Relaxed structures: Fm-3m LiBr(100) on P-3m1 Sm2O2Se(01-11)

4 cells of LiBr(100) on 2 of Sm2O2Se(01-11), with [011] along [2-1-10]; the film is strained by +2.1% and +0.3% in the plane and −0.5% along its normal. The learned potential PET-MAD placed the film on the substrate, for up to three pairs of terminations. DFT then relaxed up to 6 Å on each side of the interface, with the rest of the substrate held and the rest of the film rigid, and the same atoms of each slab alone.

The interface (28 Br, 28 Li, 24 O, 12 Se and 24 Sm atoms), relaxed in r2SCAN+rVV10:
116
Lattice="3.9268 0 0 0 15.439 0 0 0 48" pbc="T T F"
O 3.926 3.087 6.711
O 1.962 10.806 6.711
Se 1.963 7.395 7.13
Se 0 15.115 7.13
Sm 1.962 2.127 7.233
Sm 3.925 9.847 7.233
Sm 3.926 5.106 7.588
Sm 1.962 12.826 7.588
O 1.963 4.166 8.284
O 3.926 11.886 8.284
O 1.965 1.567 9.401
O 0.001 9.287 9.401
Sm 3.926 0.562 10.072
Sm 1.963 8.282 10.072
Se 3.925 5.965 10.288
Se 1.962 13.685 10.288
Sm 1.965 3.622 10.429
Sm 0.001 11.341 10.429
O 0.002 2.641 11.104
O 1.965 10.36 11.104
O 0 0.104 12.297
O 1.963 7.823 12.297
Sm 0 6.793 13.054
Sm 1.963 14.512 13.054
Se 1.963 4.494 13.189
Se 0 12.214 13.189
Sm 0 2.196 13.323
Sm 1.963 9.915 13.323
O 1.963 1.165 14.081
O 0 8.885 14.081
O 0 6.325 15.35
O 1.963 14.045 15.35
Sm 1.963 5.295 16.107
Sm 0 13.014 16.107
Se 0 2.996 16.242
Se 1.963 10.716 16.242
Sm 1.963 0.698 16.377
Sm 0 8.417 16.377
O 1.963 7.387 17.134
O 0 15.106 17.134
O 1.985 4.833 18.392
O 3.905 12.552 18.392
Sm 0.021 3.8 19.126
Sm 1.942 11.519 19.126
Se 1.962 1.499 19.292
Se 0.002 9.218 19.292
Sm 1.992 6.924 19.44
Sm 3.899 14.644 19.44
O 0.035 5.893 20.161
O 1.928 13.612 20.161
O 0.05 3.297 21.382
O 1.914 11.017 21.382
Sm 1.983 2.314 22.161
Sm 3.907 10.034 22.161
Se 3.849 0.007 22.437
Sm 0.093 5.391 22.424
Se 2.041 7.727 22.437
Sm 1.87 13.11 22.424
O 2.074 4.392 23.083
O 3.816 12.111 23.083
Li 2.179 4.354 24.977
Li 3.711 12.073 24.977
Li 3.475 0.196 25.135
Li 2.415 7.915 25.135
Br 1.441 1.975 25.201
Br 0.523 9.695 25.201
Br 0.291 5.961 25.426
Br 1.673 13.68 25.426
Br 3.191 0.18 28.059
Li 1.038 2.125 28.14
Br 2.85 4.014 28.121
Br 2.699 7.9 28.059
Li 0.925 9.845 28.14
Br 3.04 11.733 28.121
Li 0.819 5.946 28.175
Li 1.144 13.665 28.175
Li 2.945 0.175 30.809
Br 0.982 2.105 30.809
Li 2.945 4.035 30.809
Br 0.982 5.965 30.809
Li 2.945 7.895 30.809
Br 0.982 9.825 30.809
Li 2.945 11.755 30.809
Br 0.982 13.685 30.809
Br 2.945 0.175 33.515
Li 0.982 2.105 33.515
Br 2.945 4.035 33.515
Li 0.982 5.965 33.515
Br 2.945 7.895 33.515
Li 0.982 9.825 33.515
Br 2.945 11.755 33.515
Li 0.982 13.685 33.515
Li 2.945 0.175 36.221
Br 0.982 2.105 36.221
Li 2.945 4.035 36.221
Br 0.982 5.965 36.221
Li 2.945 7.895 36.221
Br 0.982 9.825 36.221
Li 2.945 11.755 36.221
Br 0.982 13.685 36.221
Br 2.945 0.172 38.884
Br 2.945 4.032 38.884
Br 2.945 7.892 38.884
Br 2.945 11.752 38.884
Li 0.994 2.114 38.967
Li 0.994 5.974 38.967
Li 0.994 9.833 38.967
Li 0.994 13.693 38.967
Li 2.947 0.178 41.436
Li 2.947 4.037 41.436
Li 2.947 7.897 41.436
Li 2.947 11.757 41.436
Br 0.983 2.102 41.663
Br 0.983 5.961 41.663
Br 0.983 9.821 41.663
Br 0.983 13.681 41.663

The strained slab of Fm-3m LiBr(100) alone (28 Br and 28 Li atoms), relaxed in r2SCAN+rVV10:
56
Lattice="3.9268 0 0 0 15.439 0 0 0 30.24" pbc="T T F"
Br 0.983 2.174 6.973
Br 0.983 6.033 6.973
Br 0.983 9.893 6.973
Br 0.983 13.753 6.973
Li 2.946 0.247 7.199
Li 2.946 4.106 7.199
Li 2.946 7.966 7.199
Li 2.946 11.826 7.199
Li 0.981 2.179 9.669
Li 0.981 6.039 9.669
Li 0.981 9.898 9.669
Li 0.981 13.758 9.669
Br 2.945 0.246 9.751
Br 2.945 4.106 9.751
Br 2.945 7.966 9.751
Br 2.945 11.825 9.751
Li 2.945 0.248 12.414
Br 0.981 2.178 12.414
Li 2.945 4.108 12.414
Br 0.981 6.038 12.414
Li 2.945 7.968 12.414
Br 0.981 9.897 12.414
Li 2.945 11.827 12.414
Br 0.981 13.757 12.414
Br 2.945 0.248 15.12
Li 0.981 2.178 15.12
Br 2.945 4.108 15.12
Li 0.981 6.038 15.12
Br 2.945 7.968 15.12
Li 0.981 9.897 15.12
Br 2.945 11.827 15.12
Li 0.981 13.757 15.12
Li 2.945 0.248 17.825
Br 0.981 2.178 17.825
Li 2.945 4.108 17.825
Br 0.981 6.038 17.825
Li 2.945 7.968 17.825
Br 0.981 9.897 17.825
Li 2.945 11.827 17.825
Br 0.981 13.757 17.825
Br 2.945 0.245 20.489
Br 2.945 4.105 20.489
Br 2.945 7.964 20.489
Br 2.945 11.824 20.489
Li 0.994 2.186 20.571
Li 0.994 6.046 20.571
Li 0.994 9.906 20.571
Li 0.994 13.766 20.571
Li 2.947 0.25 23.041
Li 2.947 4.11 23.041
Li 2.947 7.97 23.041
Li 2.947 11.829 23.041
Br 0.983 2.174 23.268
Br 0.983 6.034 23.268
Br 0.983 9.894 23.268
Br 0.983 13.753 23.268
